Relaxed structures: Pm-3m FeCo(110) on Pnma LaGaO3(001)

4 cells of FeCo(110) on 1 of LaGaO3(001), with [001] along [100]; the film is strained by −2.8% and −2.9% in the plane and +3.2% along its normal. The learned potential PET-MAD placed the film on the substrate, for up to three pairs of terminations. DFT then relaxed up to 6 Å on each side of the interface, with the rest of the substrate held and the rest of the film rigid, and the same atoms of each slab alone.

The interface (24 Co, 24 Fe, 14 Ga, 14 La and 42 O atoms), relaxed in r2SCAN+rVV10:
118
Lattice="5.4908 0 0 0 7.7711 0 0 0 44.8" pbc="T T F"
O 4.547 0.043 7.215
O 4.545 3.844 7.215
O 2.488 5.83 7.825
La 0.047 1.947 8.135
La 5.476 5.832 8.139
Ga 2.943 3.956 8.22
Ga 2.944 7.705 8.221
O 2.627 1.942 8.28
O 1.28 4.029 9.372
O 1.281 7.627 9.376
O 3.949 4.169 9.822
O 3.951 7.482 9.82
O 5.372 1.943 10.548
Ga 0.012 0.014 10.935
La 2.821 1.944 10.903
Ga 0.012 3.873 10.935
La 2.604 5.829 10.918
O 0.125 5.828 11.276
O 1.51 0.305 12.175
O 1.51 3.58 12.175
O 4.265 0.287 12.461
O 4.265 3.599 12.461
O 2.795 5.828 13.313
Ga 2.745 0 13.695
La 0.122 1.943 13.666
Ga 2.745 3.886 13.695
La 5.369 5.828 13.723
O 2.696 1.943 14.076
O 1.226 4.173 14.928
O 1.226 7.484 14.928
O 3.972 4.173 15.216
O 3.972 7.484 15.216
O 5.441 1.943 16.068
Ga 0 0 16.45
Ga 0 3.886 16.45
La 2.624 5.828 16.421
La 2.867 1.943 16.478
O 0.05 5.828 16.831
O 1.519 0.287 17.683
O 1.519 3.599 17.683
O 4.265 0.287 17.972
O 4.265 3.599 17.972
O 2.795 5.828 18.823
Ga 2.745 0 19.205
La 0.122 1.943 19.177
Ga 2.745 3.886 19.205
La 5.369 5.828 19.233
O 2.696 1.943 19.587
O 1.221 4.129 20.413
O 1.222 7.53 20.415
O 3.962 4.121 20.714
O 3.96 7.534 20.716
O 5.44 1.941 21.703
Ga 5.487 3.9 21.912
Ga 5.486 7.756 21.911
La 2.821 1.94 22.044
La 2.673 5.823 21.959
O 0.006 5.829 22.14
O 1.46 0.127 23.214
O 1.467 3.748 23.206
O 4.221 0.128 23.469
O 4.22 3.768 23.465
O 2.618 5.825 24.388
La 0.133 1.947 24.497
La 0.067 5.838 24.514
O 2.632 1.946 24.717
Ga 2.831 0.001 24.843
Ga 2.832 3.905 24.84
O 0.349 0.018 25.965
O 0.347 3.932 25.955
Fe 1.707 3.244 27.276
Fe 4.434 3.259 27.275
Fe 1.716 7.122 27.277
Fe 4.413 7.135 27.268
Co 3.068 1.312 27.431
Co 3.072 5.194 27.424
Co 0.318 1.306 27.518
Co 0.325 5.194 27.526
Fe 1.702 1.296 29.398
Fe 4.427 1.295 29.395
Co 0.32 3.23 29.393
Co 3.067 3.233 29.371
Fe 1.703 5.181 29.402
Fe 4.428 5.182 29.399
Co 0.321 7.117 29.394
Co 3.065 7.12 29.372
Co 0.32 1.292 31.43
Co 3.063 1.294 31.434
Fe 1.694 3.24 31.419
Fe 4.435 3.239 31.42
Co 0.318 5.178 31.431
Co 3.066 5.179 31.434
Fe 1.693 7.125 31.42
Fe 4.435 7.127 31.42
Fe 1.691 1.301 33.458
Fe 4.436 1.301 33.458
Co 0.318 3.244 33.458
Co 3.063 3.244 33.458
Fe 1.691 5.187 33.458
Fe 4.436 5.187 33.458
Co 0.318 7.129 33.458
Co 3.063 7.129 33.458
Co 0.318 1.301 35.521
Co 3.063 1.301 35.521
Fe 1.691 3.244 35.521
Fe 4.436 3.244 35.521
Co 0.318 5.187 35.521
Co 3.063 5.187 35.521
Fe 1.691 7.129 35.521
Fe 4.436 7.129 35.521
Fe 1.691 1.301 37.584
Fe 4.436 1.301 37.584
Co 0.318 3.244 37.584
Co 3.063 3.244 37.584
Fe 1.691 5.187 37.584
Fe 4.436 5.187 37.584
Co 0.318 7.129 37.584
Co 3.063 7.129 37.584

The strained slab of Pm-3m FeCo(110) alone (24 Co and 24 Fe atoms), relaxed in r2SCAN+rVV10:
48
Lattice="5.4908 0 0 0 7.7711 0 0 0 24" pbc="T T F"
Fe 1.641 3.487 6.896
Fe 4.386 3.487 6.896
Fe 1.641 7.373 6.896
Fe 4.386 7.373 6.896
Co 0.268 1.544 7.042
Co 3.014 1.544 7.042
Co 0.268 5.43 7.042
Co 3.014 5.43 7.042
Fe 1.641 1.544 8.957
Fe 4.386 1.544 8.957
Co 0.268 3.487 8.973
Co 3.014 3.487 8.973
Fe 1.641 5.43 8.957
Fe 4.386 5.43 8.957
Co 0.268 7.373 8.973
Co 3.014 7.373 8.973
Co 0.268 1.544 11.005
Co 3.014 1.544 11.005
Fe 1.641 3.487 11.001
Fe 4.386 3.487 11.001
Co 0.268 5.43 11.005
Co 3.014 5.43 11.005
Fe 1.641 7.372 11.001
Fe 4.386 7.372 11.001
Fe 1.641 1.544 13.031
Fe 4.386 1.544 13.031
Co 0.268 3.487 13.031
Co 3.014 3.487 13.031
Fe 1.641 5.43 13.031
Fe 4.386 5.43 13.031
Co 0.268 7.372 13.031
Co 3.014 7.372 13.031
Co 0.268 1.544 15.095
Co 3.014 1.544 15.095
Fe 1.641 3.487 15.095
Fe 4.386 3.487 15.095
Co 0.268 5.43 15.095
Co 3.014 5.43 15.095
Fe 1.641 7.372 15.095
Fe 4.386 7.372 15.095
Fe 1.641 1.544 17.158
Fe 4.386 1.544 17.158
Co 0.268 3.487 17.158
Co 3.014 3.487 17.158
Fe 1.641 5.43 17.158
Fe 4.386 5.43 17.158
Co 0.268 7.372 17.158
Co 3.014 7.372 17.158

The interface (24 Co, 24 Fe, 14 Ga, 14 La and 42 O atoms), relaxed in r2SCAN+rVV10:
118
Lattice="5.4908 0 0 0 7.7711 0 0 0 44.8" pbc="T T F"
O 0.704 3.737 7.038
O 4.388 7.751 7.012
O 2.873 5.605 7.698
Ga 2.332 3.85 8
La 5.309 5.69 8.001
La 5.369 1.809 8.055
Ga 2.888 7.601 8.065
O 2.819 2.04 8.2
O 1.222 7.546 8.909
O 1.477 4.109 9.649
O 4.173 4.099 9.551
O 3.905 7.564 9.709
O 0.019 1.887 10.474
La 2.812 2.017 10.787
La 2.698 5.786 10.826
Ga 5.462 0.005 10.895
Ga 0.026 3.872 10.866
O 0.095 5.875 11.191
O 1.559 0.274 12.02
O 1.473 3.578 12.187
O 4.265 0.287 12.378
O 4.265 3.599 12.378
O 2.795 5.828 13.23
Ga 2.745 0 13.611
La 0.122 1.943 13.583
Ga 2.745 3.886 13.611
La 5.369 5.828 13.64
O 2.696 1.943 13.993
O 1.226 4.173 14.845
O 1.226 7.484 14.845
O 3.972 4.173 15.133
O 3.972 7.484 15.133
O 5.441 1.943 15.985
La 2.624 5.828 16.338
Ga 0 0 16.367
La 2.867 1.943 16.395
Ga 0 3.886 16.367
O 0.05 5.828 16.748
O 1.519 0.287 17.6
O 1.519 3.599 17.6
O 4.265 0.287 17.888
O 4.265 3.599 17.888
O 2.795 5.828 18.74
Ga 2.745 0 19.122
La 0.122 1.943 19.093
Ga 2.745 3.886 19.122
La 5.369 5.828 19.15
O 2.696 1.943 19.503
O 1.254 4.19 20.382
O 1.279 7.47 20.439
O 4.016 4.207 20.585
O 4.014 7.466 20.631
O 5.477 1.924 21.463
La 2.647 5.832 21.832
La 2.79 1.897 21.873
Ga 5.473 3.867 21.871
Ga 5.471 0 21.959
O 0.033 5.824 22.359
O 1.475 3.562 23.119
O 4.109 3.501 23.218
O 1.42 0.334 23.282
O 4.148 0.358 23.386
O 2.76 5.893 24.284
Ga 2.776 4.019 24.523
Ga 2.76 0.025 24.743
La 0.037 1.987 24.718
La 0.011 5.707 24.823
O 1.351 3.797 25.676
O 4.19 3.815 25.71
O 0.011 0.019 26.137
Fe 1.374 3.488 27.549
Fe 1.403 7.331 27.529
Fe 4.143 7.33 27.546
Fe 4.17 3.488 27.564
Co 2.771 1.527 27.733
Co 0.026 1.526 27.778
Co 2.771 5.433 27.846
Co 0.03 5.412 27.949
Fe 1.406 1.509 29.682
Fe 4.138 1.511 29.684
Co 0.028 3.437 29.734
Co 2.771 3.441 29.712
Co 0.026 7.341 29.71
Co 2.773 7.339 29.696
Fe 1.413 5.389 29.762
Fe 4.132 5.387 29.763
Co 0.028 1.507 31.749
Fe 1.401 3.446 31.745
Fe 4.144 3.445 31.744
Fe 1.4 7.341 31.739
Fe 4.145 7.342 31.739
Co 2.772 1.507 31.751
Co 0.027 5.394 31.774
Co 2.773 5.396 31.78
Fe 1.399 1.506 33.788
Fe 4.145 1.506 33.788
Co 0.027 3.449 33.788
Co 2.772 3.449 33.788
Fe 1.399 5.391 33.788
Fe 4.145 5.391 33.788
Co 0.027 7.334 33.788
Co 2.772 7.334 33.788
Co 0.027 1.506 35.851
Co 2.772 1.506 35.851
Fe 1.399 3.449 35.851
Fe 4.145 3.449 35.851
Co 0.027 5.391 35.851
Co 2.772 5.391 35.851
Fe 1.399 7.334 35.851
Fe 4.145 7.334 35.851
Fe 1.399 1.506 37.914
Fe 4.145 1.506 37.914
Co 0.027 3.449 37.914
Co 2.772 3.449 37.914
Fe 1.399 5.391 37.914
Fe 4.145 5.391 37.914
Co 0.027 7.334 37.914
Co 2.772 7.334 37.914
